Relaxed surfaces of LaNi8P2 (C2/m)

Miller indices refer to the conventional cell with roughly a = 11.0 Å, b = 3.7 Å, c = 8.7 Å, beta = 127.9°. A slab's termination, or an adsorbate's site, needn't be the most stable one. Unless it was free, the lattice is the bulk crystal's, which may come from another functional.

A (310) slab (4 La, 32 Ni and 8 P atoms), relaxed in RPBE:
44
Lattice="7.9092 0 0 3.8377 7.973 0 0 0 23.8653" pbc="T T F"
P 4.046 6.762 7.9
Ni 6.214 6.158 8.061
Ni 6.608 0.442 8.306
La 9.285 5.302 8.318
Ni 3.912 0.279 8.485
Ni 1.422 0.487 8.509
Ni 5.208 2.461 8.719
Ni 2.66 2.555 8.734
Ni 7.997 2.538 8.784
P 6.52 4.176 9.014
Ni 4.224 4.837 9.101
Ni 3.546 7.172 10.126
P 9.224 7.968 10.114
Ni 3.927 1.702 10.649
Ni 1.302 1.568 10.691
Ni 6.687 1.632 10.76
Ni 2.48 3.794 10.823
La 6.528 6.712 10.778
Ni 7.889 3.933 10.862
Ni 5.386 3.76 11.037
P 3.84 5.376 11.386
Ni 9.407 6.147 11.372
Ni 5.018 0.537 12.493
P 2.677 1.307 12.479
Ni 9.04 2.924 12.828
Ni 6.537 2.751 13.003
Ni 4.036 2.89 13.043
Ni 7.739 5.052 13.105
La 3.826 7.945 13.087
Ni 2.589 4.982 13.217
Ni 5.215 5.115 13.174
Ni 6.808 7.485 13.739
P 9.04 6.688 13.752
Ni 2.293 1.846 14.765
P 7.906 2.508 14.852
Ni 3.857 4.128 15.132
Ni 6.429 4.146 15.081
Ni 9.217 4.223 15.146
Ni 5.095 6.197 15.356
Ni 10.514 6.405 15.38
La 5.141 1.382 15.547
Ni 7.817 6.242 15.559
Ni 0.302 0.525 15.805
P 6.308 7.895 15.966

A (310) slab with H added as an adsorbate (1 H, 4 La, 32 Ni and 8 P atoms), relaxed in RPBE with the first 22 atoms held:
45
Lattice="7.9092 0 0 3.8377 7.973 0 0 0 23.8653" pbc="T T F"
P 4.046 6.762 6.65
Ni 6.214 6.158 6.811
Ni 6.608 0.442 7.056
La 9.285 5.302 7.068
Ni 3.912 0.279 7.235
Ni 1.422 0.487 7.259
Ni 5.208 2.461 7.469
Ni 7.997 2.538 7.534
Ni 2.66 2.555 7.484
P 6.52 4.176 7.764
Ni 4.224 4.837 7.851
Ni 3.546 7.172 8.876
P 9.224 7.968 8.864
Ni 1.302 1.568 9.441
Ni 3.927 1.702 9.399
Ni 6.687 1.632 9.51
La 6.528 6.712 9.528
Ni 2.48 3.794 9.573
Ni 7.889 3.933 9.612
Ni 5.386 3.76 9.787
P 3.84 5.376 10.136
Ni 9.407 6.147 10.122
Ni 5.02 0.538 11.246
P 2.675 1.307 11.225
Ni 9.042 2.927 11.575
Ni 6.534 2.744 11.75
Ni 4.026 2.89 11.798
La 3.828 7.947 11.838
Ni 7.732 5.046 11.851
Ni 5.212 5.116 11.923
Ni 2.598 5.002 11.981
P 9.037 6.681 12.495
Ni 6.806 7.481 12.48
Ni 2.255 1.821 13.517
P 7.913 2.523 13.598
Ni 6.42 4.138 13.827
Ni 3.859 4.133 13.884
Ni 9.229 4.231 13.891
Ni 5.133 6.183 14.106
Ni 10.522 6.412 14.155
La 5.137 1.396 14.283
Ni 7.814 6.23 14.297
Ni 0.323 0.536 14.591
P 6.338 7.893 14.712
H 10.791 7.679 15.185

A (310) slab with H added as an adsorbate (1 H, 4 La, 32 Ni and 8 P atoms), relaxed in RPBE with the first 22 atoms held:
45
Lattice="7.9092 0 0 3.8377 7.973 0 0 0 23.8653" pbc="T T F"
P 4.046 6.762 6.65
Ni 6.214 6.158 6.811
Ni 6.608 0.442 7.056
La 9.285 5.302 7.068
Ni 3.912 0.279 7.235
Ni 1.422 0.487 7.259
Ni 5.208 2.461 7.469
Ni 7.997 2.538 7.534
Ni 2.66 2.555 7.484
P 6.52 4.176 7.764
Ni 4.224 4.837 7.851
Ni 3.546 7.172 8.876
P 9.224 7.968 8.864
Ni 1.302 1.568 9.441
Ni 3.927 1.702 9.399
Ni 6.687 1.632 9.51
La 6.528 6.712 9.528
Ni 2.48 3.794 9.573
Ni 7.889 3.933 9.612
Ni 5.386 3.76 9.787
P 3.84 5.376 10.136
Ni 9.407 6.147 10.122
Ni 5.015 0.537 11.245
P 2.683 1.312 11.231
Ni 9.045 2.93 11.571
Ni 6.54 2.754 11.748
Ni 4.042 2.9 11.789
La 3.83 7.948 11.835
Ni 5.212 5.144 11.927
Ni 7.732 5.053 11.862
Ni 2.599 4.985 11.969
P 9.043 6.687 12.497
Ni 6.79 7.476 12.487
Ni 2.299 1.862 13.509
P 7.913 2.511 13.587
Ni 6.439 4.149 13.844
Ni 3.832 4.128 13.907
Ni 9.212 4.237 13.882
Ni 10.507 6.428 14.129
Ni 5.114 6.178 14.203
La 5.147 1.385 14.287
Ni 7.834 6.265 14.312
Ni 0.302 0.527 14.542
P 6.31 7.919 14.704
H 5.139 4.499 14.892

A (310) slab with O added as an adsorbate (4 La, 32 Ni, 1 O and 8 P atoms), relaxed in RPBE with the first 22 atoms held:
45
Lattice="7.9092 0 0 3.8377 7.973 0 0 0 23.8653" pbc="T T F"
P 4.046 6.762 6.65
Ni 6.214 6.158 6.811
Ni 6.608 0.442 7.056
La 9.285 5.302 7.068
Ni 3.912 0.279 7.235
Ni 1.422 0.487 7.259
Ni 5.208 2.461 7.469
Ni 7.997 2.538 7.534
Ni 2.66 2.555 7.484
P 6.52 4.176 7.764
Ni 4.224 4.837 7.851
Ni 3.546 7.172 8.876
P 9.224 7.968 8.864
Ni 1.302 1.568 9.441
Ni 3.927 1.702 9.399
Ni 6.687 1.632 9.51
La 6.528 6.712 9.528
Ni 2.48 3.794 9.573
Ni 7.889 3.933 9.612
Ni 5.386 3.76 9.787
P 3.84 5.376 10.136
Ni 9.407 6.147 10.122
P 2.673 1.31 11.219
Ni 5.021 0.539 11.254
Ni 9.042 2.931 11.565
Ni 6.524 2.723 11.757
Ni 4.02 2.883 11.814
Ni 7.716 5.032 11.844
La 3.826 7.945 11.845
Ni 5.205 5.106 11.914
Ni 2.6 5.019 11.996
P 9.017 6.667 12.476
Ni 6.806 7.484 12.463
Ni 2.237 1.804 13.505
P 7.917 2.529 13.575
Ni 6.388 4.108 13.821
Ni 3.839 4.141 13.882
Ni 9.221 4.216 13.887
Ni 5.11 6.164 14.085
Ni 10.446 6.398 14.195
Ni 7.746 6.186 14.26
La 5.179 1.319 14.496
Ni 0.337 0.601 14.682
P 6.299 7.878 14.684
O 10.486 7.889 15.376

A (310) slab with O added as an adsorbate (4 La, 32 Ni, 1 O and 8 P atoms), relaxed in RPBE with the first 22 atoms held:
45
Lattice="7.9092 0 0 3.8377 7.973 0 0 0 23.8653" pbc="T T F"
P 4.046 6.762 6.65
Ni 6.214 6.158 6.811
Ni 6.608 0.442 7.056
La 9.285 5.302 7.068
Ni 3.912 0.279 7.235
Ni 1.422 0.487 7.259
Ni 5.208 2.461 7.469
Ni 7.997 2.538 7.534
Ni 2.66 2.555 7.484
P 6.52 4.176 7.764
Ni 4.224 4.837 7.851
Ni 3.546 7.172 8.876
P 9.224 7.968 8.864
Ni 1.302 1.568 9.441
Ni 3.927 1.702 9.399
Ni 6.687 1.632 9.51
La 6.528 6.712 9.528
Ni 2.48 3.794 9.573
Ni 7.889 3.933 9.612
Ni 5.386 3.76 9.787
P 3.84 5.376 10.136
Ni 9.407 6.147 10.122
Ni 5.012 0.545 11.245
P 2.686 1.312 11.223
Ni 9.054 2.937 11.564
Ni 6.537 2.764 11.749
Ni 4.028 2.909 11.801
La 11.726 7.955 11.823
Ni 7.726 5.035 11.894
Ni 5.231 5.114 11.915
Ni 2.618 4.991 11.986
P 9.038 6.685 12.481
Ni 6.817 7.487 12.48
Ni 2.285 1.826 13.487
P 7.931 2.502 13.553
Ni 6.453 4.123 13.929
Ni 9.216 4.223 13.884
Ni 3.804 4.16 13.963
Ni 5.064 6.255 14.041
Ni 10.508 6.427 14.109
Ni 7.808 6.238 14.291
Ni 0.299 0.538 14.543
La 5.171 1.35 14.508
P 6.298 7.894 14.702
O 5.104 3.472 15.101

A (310) slab with C added as an adsorbate (1 C, 4 La, 32 Ni and 8 P atoms), relaxed in RPBE with the first 22 atoms held:
45
Lattice="7.9092 0 0 3.8377 7.973 0 0 0 23.8653" pbc="T T F"
P 4.046 6.762 6.65
Ni 6.214 6.158 6.811
Ni 6.608 0.442 7.056
La 9.285 5.302 7.068
Ni 3.912 0.279 7.235
Ni 1.422 0.487 7.259
Ni 5.208 2.461 7.469
Ni 7.997 2.538 7.534
Ni 2.66 2.555 7.484
P 6.52 4.176 7.764
Ni 4.224 4.837 7.851
Ni 3.546 7.172 8.876
P 9.224 7.968 8.864
Ni 1.302 1.568 9.441
Ni 3.927 1.702 9.399
Ni 6.687 1.632 9.51
La 6.528 6.712 9.528
Ni 2.48 3.794 9.573
Ni 7.889 3.933 9.612
Ni 5.386 3.76 9.787
P 3.84 5.376 10.136
Ni 9.407 6.147 10.122
Ni 5.007 0.561 11.227
P 2.646 1.291 11.218
Ni 4.015 2.891 11.634
Ni 9.077 2.968 11.595
La 7.868 0.001 11.841
Ni 6.54 2.777 11.767
Ni 7.772 5.045 11.882
Ni 5.258 5.122 11.919
Ni 2.653 5.067 12.073
P 8.977 6.741 12.475
Ni 6.755 7.463 12.465
Ni 2.279 1.787 13.495
P 7.961 2.568 13.599
Ni 4.087 3.765 13.781
Ni 6.51 4.161 13.856
Ni 9.359 4.294 14.074
Ni 4.825 6.053 14.258
Ni 7.724 6.253 14.311
Ni 10.266 6.718 14.289
La 5.107 1.349 14.4
C 3.146 5.106 14.445
Ni 8.143 0.582 14.547
P 6.167 7.805 14.66

A (310) slab with C added as an adsorbate (1 C, 4 La, 32 Ni and 8 P atoms), relaxed in RPBE with the first 22 atoms held:
45
Lattice="7.9092 0 0 3.8377 7.973 0 0 0 23.8653" pbc="T T F"
P 4.046 6.762 6.65
Ni 6.214 6.158 6.811
Ni 6.608 0.442 7.056
La 9.285 5.302 7.068
Ni 3.912 0.279 7.235
Ni 1.422 0.487 7.259
Ni 5.208 2.461 7.469
Ni 7.997 2.538 7.534
Ni 2.66 2.555 7.484
P 6.52 4.176 7.764
Ni 4.224 4.837 7.851
Ni 3.546 7.172 8.876
P 9.224 7.968 8.864
Ni 1.302 1.568 9.441
Ni 3.927 1.702 9.399
Ni 6.687 1.632 9.51
La 6.528 6.712 9.528
Ni 2.48 3.794 9.573
Ni 7.889 3.933 9.612
Ni 5.386 3.76 9.787
P 3.84 5.376 10.136
Ni 9.407 6.147 10.122
P 2.675 1.289 11.236
Ni 5.008 0.551 11.252
Ni 9.046 2.918 11.569
Ni 6.525 2.763 11.767
Ni 4.009 2.907 11.76
Ni 7.75 5.071 11.825
La 3.819 7.925 11.842
Ni 5.218 5.134 11.949
Ni 2.567 5.001 11.962
P 9.025 6.714 12.502
Ni 6.779 7.466 12.522
Ni 2.282 1.837 13.509
P 7.939 2.448 13.572
Ni 3.628 4.053 13.904
Ni 6.642 4.215 13.852
Ni 9.156 4.246 13.891
Ni 10.459 6.446 14.147
La 5.16 1.43 14.335
Ni 5.071 6.114 14.316
Ni 7.89 6.325 14.369
Ni 0.311 0.487 14.569
P 6.314 7.916 14.741
C 5.126 4.316 14.752
